Relaxed structures: amorphous Ge30As26Te39Se5

A learned potential made each cell by melting and quenching, and DFT then relaxed it at 0 K.

A cell of the glass, with its volume free (26 As, 30 Ge, 5 Se and 39 Te atoms), relaxed in r2SCAN+rVV10:
100
Lattice="14.4196 0 0 0 14.4196 0 0 0 14.4196" pbc="T T T"
As 3.526 0.728 0.052
Te 6.933 2.814 0.47
As 6.74 8.137 0.506
As 1.133 1.313 0.596
Te 4.501 5.501 0.619
Te 12.009 8.929 0.732
Ge 9.956 10.474 0.933
Te 13.97 12.269 1.083
Te 9.069 6.231 1.466
As 2.182 11.727 1.49
As 9.544 14.26 1.487
Ge 10.894 1.978 1.794
Te 1.12 7.652 1.972
Te 12.722 5.192 2.063
As 4.05 0.762 2.45
Ge 4.693 10.602 2.397
Ge 2.74 5.632 2.513
Te 6.45 14.17 2.685
As 6.788 9.157 2.795
As 8.508 10.928 2.916
As 1.855 3.372 3.057
As 2.416 13.463 3.23
Se 12.914 1.262 3.251
Ge 2.991 8.862 3.422
As 13.923 9.976 3.541
Te 9.456 3.496 3.717
Ge 13.868 3.53 3.698
Ge 9.575 7.26 3.856
Ge 13.742 12.497 3.914
Se 11.261 12.651 4.023
Te 4.154 6.673 4.5
As 9.602 9.602 4.734
Te 5.394 3.142 4.919
Se 11.783 6.836 4.884
Te 3.976 12.012 4.864
Ge 12.086 9.216 4.966
Ge 11.441 0.368 5.07
Te 7.786 5.931 5.176
Ge 5.975 13.728 5.221
As 9.196 1.408 5.299
Ge 2.807 3.282 5.31
Te 1.35 9.694 5.379
Ge 0.186 6.331 6.003
Se 7.818 12.476 6.04
Te 1.929 1.052 6.249
Te 13.386 3.822 6.213
As 6.01 1.345 6.667
Ge 7.885 8.279 6.68
Te 2.682 5.432 6.98
Te 12.6 14.091 7.298
Ge 12.766 9.435 7.433
Ge 7.079 10.628 7.43
As 4.654 9.944 7.589
As 9.191 2.196 7.662
Te 10.255 4.561 7.725
Ge 3.908 0.946 7.939
Te 5.655 7.582 8.141
As 9.877 7.719 8.161
Te 0.125 11.189 8.314
Se 3.96 13.011 8.346
Te 13.753 7.182 8.492
As 10.665 10.056 8.581
Ge 0.006 1.915 8.793
Ge 11.123 1.176 8.869
Te 6.158 4.202 8.858
Te 1.668 4.063 9.442
Ge 1.684 8.7 9.414
Ge 8.585 4.758 9.719
Ge 4.955 10.376 10.019
Ge 3.335 2.148 10.062
Te 7.492 11.307 10.099
As 6.859 0.783 10.17
Te 12.415 2.969 10.274
Te 8.785 7.241 10.485
As 3.727 12.473 10.719
Te 10.409 13.869 10.702
Te 1.48 0.522 10.858
Te 3.266 6.761 10.938
As 13.68 11.392 10.85
Ge 5.601 2.725 10.961
Te 11.653 9.678 10.974
As 5.33 8.291 11.323
Ge 6.027 13.216 11.322
Ge 8.733 1.182 11.681
Te 1.014 9.672 11.826
As 9.107 3.641 11.868
Te 12.849 6.138 12.482
As 6.801 4.15 12.655
Te 8.331 9.656 13.484
As 0.406 13.912 13.476
Te 1.316 3.549 13.68
Ge 10.428 7.317 13.669
Te 11.882 2.038 13.755
Ge 2.736 7.206 13.792
Te 4.434 9.43 13.782
As 2.703 12.913 13.785
Te 6.399 13.074 13.884
Ge 8.128 0.658 14.04
Ge 13.267 4.241 14.09
Te 10.87 12.716 14.284

A cell of the glass, with its volume free (26 As, 30 Ge, 5 Se and 39 Te atoms), relaxed in r2SCAN+rVV10:
100
Lattice="14.4226 0 0 0 14.4226 0 0 0 14.4226" pbc="T T T"
Te 4.102 7.732 0.028
Ge 9.504 11.28 0.119
Te 12.939 6.27 0.64
Ge 3.552 13.774 0.754
Te 7.982 1.747 0.994
Te 10.954 3.236 1.024
Te 7.127 10.434 0.993
Ge 14.396 11.93 0.979
As 0.498 7.968 1.251
Te 1.135 0.857 1.41
Ge 13.618 3.669 1.362
Te 2.443 11.318 1.422
Te 4.635 4.211 1.695
As 11.664 0.03 1.878
Ge 6.43 6.404 1.995
Te 13.133 9.845 1.979
Te 10.65 12.009 2.392
As 13.916 13.655 2.639
Ge 7.54 13.768 2.634
As 11.389 6.905 2.696
Ge 10.358 4.692 3.13
Te 4.881 14.272 3.149
Ge 6.2 2.515 3.327
As 1.094 6.976 3.441
Te 8.646 8.983 3.692
Te 0.266 3.153 3.771
Te 7.917 5.024 3.935
Te 4.702 7.523 4.208
Ge 13.24 6.52 4.274
Ge 8.277 11.596 4.355
Te 1.209 9.377 4.57
Se 7.975 0.499 4.904
As 11.092 3.511 5.149
As 12.179 0.21 5.187
As 12.459 12.166 5.356
Ge 6.731 8.649 5.496
As 13.305 4.484 5.622
Te 1.657 0.427 5.788
Te 4.57 3.336 5.758
Te 12.658 8.646 5.778
Te 5.911 11.159 5.89
Ge 4.233 5.834 6.138
Ge 9.934 14.381 6.153
Se 1.892 6.032 6.582
Te 10.074 11.73 6.553
Te 1.91 12.174 6.591
Ge 13.809 1.391 6.812
As 2.094 8.422 6.921
Ge 10.227 4.834 7.026
Te 10.32 7.463 7.078
Ge 7.076 2.346 7.416
Ge 13.835 11.973 7.415
Ge 7.412 7.339 7.658
Ge 14.229 8.411 7.92
As 7.984 4.602 8.018
Se 5.019 6.855 8.128
Ge 4.848 10.23 8.412
Te 9.402 0.856 8.534
Te 11.557 3.484 8.871
Te 13.37 14.089 8.884
Te 7.515 9.893 8.964
As 3.286 14.417 9.05
Te 13.717 6.202 9.137
As 13.613 10.367 9.278
Te 7.146 13.708 9.419
Te 0.747 2.763 9.701
As 3.202 3.612 9.744
Ge 6.397 1.779 9.85
As 1.574 10.991 9.906
Ge 1.683 7.155 10.048
Ge 9.272 4.075 10.076
Ge 1.26 13.475 10.184
Te 4.508 12.391 10.268
As 4.114 1.583 10.892
Se 4.415 8.785 10.914
Te 10.499 12.249 10.881
As 6.353 5.613 10.977
Te 10.399 6.193 11.091
As 10.27 9.668 11.149
As 2.489 5.224 11.515
As 8.222 2.361 11.567
As 7.836 9.547 11.576
Ge 8.088 7.08 11.904
Te 0.215 8.298 12.019
Ge 4.441 6.662 12.064
Ge 0.198 1.863 12.161
Te 12.007 1.72 12.252
As 1.421 10.588 12.383
As 1.166 14.018 12.652
Ge 7.013 4.12 12.805
Ge 3.778 9.906 12.971
As 13.657 12.5 13.08
As 9.529 13.3 13.082
Te 5.581 11.82 13.458
Te 11.092 9.399 13.614
As 4.888 3.18 13.685
Te 0.938 3.935 13.668
Ge 11.826 14.028 13.829
Se 5.897 1.045 14.035
Te 8.301 5.888 14.308

A cell of the glass, with its volume free (26 As, 30 Ge, 5 Se and 39 Te atoms), relaxed in r2SCAN+rVV10:
100
Lattice="14.4748 0 0 0 14.4748 0 0 0 14.4748" pbc="T T T"
Ge 1.334 1.681 0.102
Ge 14.125 3.438 0.299
Te 1.193 10.316 0.424
Se 0.291 14.039 0.355
Ge 12.416 0.075 0.574
As 7.308 1.908 0.6
Se 9.076 9.148 0.621
As 13.295 6.795 0.844
Ge 9.605 11.597 1.018
As 5.349 9.475 1.093
Ge 4.263 0.174 1.397
As 3.215 2.402 1.447
Ge 3.034 8.678 1.355
Te 9.788 5.694 1.574
As 6.51 7.363 1.741
Te 6.959 12.417 2.196
Te 14.382 4.971 2.397
As 2.947 12.842 2.418
As 6.425 0.578 2.542
Ge 12.186 8.25 2.479
As 9.732 8.196 2.719
Te 13.099 10.723 2.714
As 10.148 2.181 2.779
Te 4.778 5.67 2.757
Se 12.189 0.838 2.878
Se 2.144 8.52 3.544
Te 1.309 0.034 3.619
Te 10.516 11.355 3.589
As 10.877 4.451 3.711
Ge 4.77 12.335 4.146
Ge 3.871 7.242 4.663
Se 9.283 1.174 4.792
As 8.711 5.115 4.77
Te 13.16 8.627 4.842
Te 5.313 2.589 4.912
Te 5.657 9.186 4.911
Te 1.999 3.746 5.025
Ge 7.831 2.935 5.613
As 5.128 14.435 5.677
Ge 2.69 14.28 5.783
Te 2.516 11.637 5.966
Te 12.686 2.362 6.445
As 9.172 8.263 6.449
Te 8.557 12.147 6.363
As 12.05 6.255 6.508
Ge 3.223 5.821 6.704
Ge 0.777 2.718 7.021
Te 5.97 5.655 7.026
As 9.613 5.883 6.99
Ge 6.753 8.123 7.001
Te 12.974 12.006 7.126
As 1.055 0.317 7.519
Ge 6.212 12.216 7.632
Ge 10.505 11.35 7.935
Ge 7.695 2.635 8.127
Ge 12.581 4.407 8.102
Te 9.762 1.119 8.376
Ge 0.17 10.019 8.366
Te 12.35 7.913 8.548
As 2.263 11.729 8.57
Te 2.795 7.904 8.695
As 9.972 9.03 8.652
Te 5.599 1.269 8.997
Ge 12.689 14.089 8.96
Te 0.578 4.368 9.065
Te 6.477 9.863 9.111
As 2.358 14.074 9.519
Ge 3.855 10.093 9.596
As 6.404 13.419 9.875
Ge 7.191 4.293 10.026
Te 11.099 4.355 10.214
Ge 8.719 14.144 10.234
Te 4.54 4.215 10.378
Te 10.711 12.374 10.395
Te 8.04 6.727 10.552
Te 0.164 13.773 10.911
Te 14.102 10.466 10.992
Ge 3.5 6.547 11.129
Ge 13.225 2.881 11.176
As 13.812 7.922 11.596
Ge 5.84 7.201 11.985
Te 3.328 10.433 12.121
As 9.542 0.944 12.167
Te 2.317 1.953 12.188
Te 8.522 3.367 12.199
Te 7.626 11.051 12.541
Te 14.378 4.914 12.616
Te 11.55 8.394 12.864
As 5.839 1.612 13.067
Ge 5.581 9.445 13.077
As 4.643 13.994 13.543
As 4.094 3.26 13.681
Ge 11.612 5.774 13.683
Ge 0.509 8.008 13.817
Te 11.819 2.451 13.886
Te 6.716 5.844 14.063
Te 11.979 12.096 14.08
Ge 6.839 13.014 14.068
Te 2.632 6.566 14.345
As 8.766 0.069 14.368

A cell of the glass, with its volume free (26 As, 30 Ge, 5 Se and 39 Te atoms), relaxed in r2SCAN+rVV10:
100
Lattice="14.4008 0 0 0 14.4008 0 0 0 14.4008" pbc="T T T"
Te 6.373 5.111 0.169
Ge 10.819 7.328 0.185
Te 12.48 0.517 0.389
Ge 0.289 7.411 0.719
Te 13.856 4.898 0.787
Te 8.108 0.637 1.234
Ge 10.341 13.546 1.2
Te 4.86 11.809 1.433
Te 12.565 8.847 1.457
Ge 2.197 12.348 1.499
Ge 4.912 0.161 1.689
Ge 8.831 3.87 1.722
Se 2.407 6.864 1.791
Ge 2.312 0.684 2.048
Te 9.302 6.501 2.116
Se 1.254 10.233 2.279
As 7.782 9.789 2.537
Te 2.807 3.342 2.828
Te 11.306 2.908 3.039
Ge 3.045 8.841 3.018
Ge 12.094 5.511 3.236
As 10.572 12.056 3.169
Te 14.267 0.268 3.308
Ge 5.39 10.058 3.37
As 8.121 12.091 3.516
Ge 7.697 1.318 3.824
Te 7.212 3.833 4.165
Te 5.36 0.221 4.351
Ge 0.518 3.124 4.475
Se 14.244 5.539 4.706
As 8.651 8.902 4.667
As 11.359 13.816 4.731
Ge 4.348 2.845 5.015
Te 13.27 10.414 5.036
Te 2.737 12.454 5.009
As 6.675 7.439 5.055
Ge 10.19 3.098 5.513
Te 2.145 8.213 5.496
Te 10.63 6.204 5.696
As 5.572 10.96 5.729
Ge 0.889 14.174 5.655
As 8.068 11.048 5.8
Te 9.158 0.321 5.868
Ge 1.233 10.623 6.117
Ge 3.344 5.457 6.152
Ge 12.139 12.219 6.532
Te 2.175 1.893 6.602
As 5.404 8.737 6.8
Te 12.604 2.546 6.877
Ge 13.031 5.457 6.948
Ge 7.383 6.441 7.223
As 9.264 4.799 7.502
As 13.925 13.541 7.658
Te 6.048 1.519 7.827
Ge 3.826 14.159 7.906
Te 5.221 5.152 8.032
Te 1.465 5.055 8.129
Te 10.45 11.163 8.083
As 7.443 8.65 8.256
Te 13.166 8.257 8.458
Te 1.085 11.652 8.523
Te 5.334 11.893 8.723
As 7.036 13.831 9.115
As 1.223 7.496 9.156
Te 10.005 0.85 9.264
Ge 11.73 2.789 9.364
Te 10.801 5.267 9.63
As 4.184 7.532 9.82
As 6.59 7.735 10.362
Te 3.108 0.107 10.537
Te 7.622 3.946 10.632
Te 10.012 9.201 10.838
Ge 12.255 7.754 10.946
Ge 5.661 0.198 11.026
Te 3.276 3.51 10.982
As 3.777 9.742 11.04
Se 12.922 12.78 11.245
Te 13.459 2.377 11.281
As 1.081 6.317 11.374
As 6.249 9.972 11.4
Ge 5.728 2.589 11.689
As 8.91 12.697 11.746
As 3.551 6.138 11.764
Se 13.807 9.674 11.838
As 9.629 0.698 11.866
Ge 12.065 0.336 12.2
Ge 8.31 5.345 12.754
Ge 9.051 7.846 12.871
Ge 0.982 8.25 12.89
Te 6.566 13.091 12.966
Te 1.96 11.922 13.213
As 12.117 5.587 13.313
As 3.025 9.526 13.396
Ge 13.385 11.646 13.422
Te 10.287 3.724 13.599
As 2.985 3.451 13.721
Te 6.873 8.966 13.792
Te 1.631 1.195 13.903
Te 10.042 11.61 13.875
As 5.376 2.715 14.143

A cell of the glass, with its volume free (26 As, 30 Ge, 5 Se and 39 Te atoms), relaxed in r2SCAN+rVV10:
100
Lattice="14.439 0 0 0 14.439 0 0 0 14.439" pbc="T T T"
Ge 4.454 1.221 0.191
As 11.138 8.306 0.164
Te 0.067 13.749 0.334
Ge 7.777 8.77 0.53
Te 11.189 11.002 0.669
Te 12.723 5.48 0.891
Ge 10.96 13.863 1.017
As 5.279 3.44 1.163
Te 9.004 4.998 1.174
Te 5.862 7.063 1.196
Ge 4.762 10.221 1.375
Ge 0.865 5.334 1.503
Ge 0.953 10.62 1.472
Te 7.407 0.851 1.626
Se 2.419 8.587 1.689
Ge 3.162 13.657 1.708
Se 1.487 3.063 2.025
Te 12.157 1.587 2.238
Ge 7.664 11.879 2.248
Te 8.871 9.559 2.815
As 9.131 13.769 2.752
Te 13.27 8.375 3.08
As 0.058 13.937 3.101
As 1.227 7.211 3.243
As 6.129 2.493 3.304
Te 5.225 12.253 3.276
Te 1.896 12.085 3.784
Te 5.413 7.946 3.87
Se 4.113 1.247 4.032
Te 12.577 12.47 4.117
Ge 2.345 2.878 4.257
As 9.341 3.149 4.407
As 10.987 1.313 4.552
As 12.792 4.808 4.649
As 10.384 5.389 4.834
Ge 5.579 5.434 5.101
Ge 13.403 10.113 5.059
Ge 7.749 8.149 5.322
Te 2.942 5.069 5.502
Ge 12.693 2.628 5.735
Te 0.662 1.52 5.843
Te 7.971 14.249 5.939
Te 2.408 8.697 5.956
Se 11.425 9.335 6.176
Te 7.302 10.716 6.169
Ge 8.453 2.295 6.542
As 0.82 10.671 6.638
Te 13.839 5.98 6.696
As 11.304 13.209 7.023
Te 6.047 7.03 7.35
Te 6.248 3.374 7.397
Te 9.914 5.878 7.365
Ge 11.051 10.905 7.947
Ge 6.342 13.504 7.895
Ge 4.044 8.643 7.959
As 12.147 2.675 8.149
Te 13.624 13.523 8.323
Ge 8.622 10.64 8.435
As 12.154 5.135 8.504
As 9.727 2.401 8.62
As 4.503 10.942 8.71
Ge 5.728 1.288 8.887
Ge 0.236 9.771 8.912
Ge 10.207 14.436 8.871
Te 3.143 0.969 9.1
Te 3.67 4.791 9.45
Te 0.619 7.301 9.793
Ge 3.24 7.334 9.901
As 12.505 10.596 9.941
Te 2.171 11.355 9.908
Te 8.213 12.912 9.868
Te 0.366 3.267 10.021
As 7.733 8.894 9.967
As 12.264 0.082 10.404
As 11.304 8.483 10.523
As 5.808 10.3 10.791
As 6.67 2.132 10.999
Ge 0.017 1.038 11.496
Ge 4.858 3.771 11.535
Ge 3.04 0.07 11.646
As 9.41 9.656 11.696
Ge 13.138 4.08 11.817
Te 10.597 4.603 11.78
As 11.373 12.709 11.791
Te 4.284 8.501 11.986
Te 5.802 0.128 12.444
Ge 12.583 8.263 12.642
Te 6.36 5.559 12.733
Te 0.104 9.967 12.81
Te 2.885 2.551 12.877
Ge 13.78 6.127 12.979
Te 10.004 0.239 13.083
As 9.184 7.712 13.231
Se 13.572 2.326 13.389
Ge 13.014 11.971 13.523
Te 1.867 6.063 13.612
As 7.364 3.546 14.209
Te 6.987 11.214 14.191
Ge 10.847 3.397 14.272
Te 3.023 11.623 14.281

A cell of the glass, with its volume free (26 As, 30 Ge, 5 Se and 39 Te atoms), relaxed in r2SCAN+rVV10:
100
Lattice="14.4861 0 0 0 14.4861 0 0 0 14.4861" pbc="T T T"
Te 6.449 13.72 0.152
Te 2.619 0.889 0.444
As 11.78 0.839 0.534
Te 3.348 10.821 0.468
Se 10.081 11.593 0.7
Te 14.208 12.02 0.655
Te 10.651 4.795 0.821
Ge 10.398 9.226 0.876
Ge 9.292 0.61 1.048
Ge 12.64 3.057 0.969
As 4.369 8.519 0.981
Ge 5.717 2.491 1.297
As 12.595 8.233 1.395
Te 4.757 4.868 1.928
Ge 4.396 12.859 2.051
Te 0.708 5.652 2.193
Te 8.191 2.771 2.39
Te 8.457 7.968 2.386
Ge 13.696 10.181 2.445
As 12.795 14.202 2.411
Ge 11.078 12.483 2.69
Ge 5.965 9.135 2.807
As 13.698 3.707 3.143
As 4.678 1.288 3.259
Ge 11.645 5.157 3.278
As 3.193 3.305 3.439
Te 6.238 11.56 3.564
As 12.075 7.542 3.699
As 1.082 9.133 3.74
As 9.239 13.58 3.864
Te 2.27 12.598 3.995
Se 12.192 10.98 4.134
As 14.435 7.014 4.329
As 6.85 1.567 4.41
Te 11.151 0.748 4.669
Te 4.893 7.684 4.761
Te 9.832 4.59 5.089
As 3.832 4.489 5.478
Te 1.315 1.245 5.623
Ge 3.623 14.34 5.653
Te 6.302 3.67 5.856
Te 8.806 9.638 5.877
As 0.454 10.169 5.966
Ge 2.746 11.005 6.024
Ge 9.163 12.219 5.963
As 4.773 9.644 6.502
As 13.038 3.114 6.941
Te 12.161 7.182 7.014
Te 7.037 13.49 6.969
Ge 2.484 3.093 7.058
As 11.164 4.776 7.346
As 11.197 12.579 7.252
Ge 10.417 0.453 7.431
Te 0.856 8.247 7.649
Te 3.034 12.66 8.045
Te 0.485 4.371 8.238
Te 5.873 5.867 8.294
Ge 3.344 8.601 8.343
Te 14.381 14.476 8.438
As 8.401 9.754 8.49
Te 4.095 1.665 8.618
As 12.267 1.568 8.731
Ge 5.634 11.843 8.817
As 3.379 6.178 8.945
Te 8.233 2.839 9.141
Ge 10.362 11.184 9.102
Ge 8.396 14.409 9.212
Ge 5.73 3.542 9.528
Te 9.22 7.499 9.479
As 11.854 7.665 9.585
As 12.448 10.026 9.694
Te 6.017 13.893 10.562
Te 3.737 9.873 10.686
Te 13.872 12.931 10.779
Te 11.293 4.694 11.024
Se 9.519 12.405 10.98
Ge 14.315 2.053 11.114
As 5.695 8.188 11.246
Ge 4.122 6.297 11.307
Te 0.063 7.146 11.37
Te 2.517 2.962 11.552
Ge 9.049 3.52 11.653
Se 7.485 5.42 11.822
As 5.315 4.17 11.907
Ge 12.046 10.291 12.142
Ge 2.568 0.25 12.278
Ge 11.477 12.746 12.485
As 0.049 0.099 12.71
Te 10.197 8.451 12.849
Ge 5.296 11.956 12.924
Te 8.358 1.342 13.035
Ge 12.372 6.212 13.115
Te 2.233 6.641 13.109
Te 14.424 9.805 13.159
Te 14.042 3.78 13.373
Se 7.206 10.517 13.542
Ge 5.165 1.345 13.579
Ge 6.038 8.493 13.655
Ge 2.204 3.723 14.183
Te 7.608 6.501 14.477
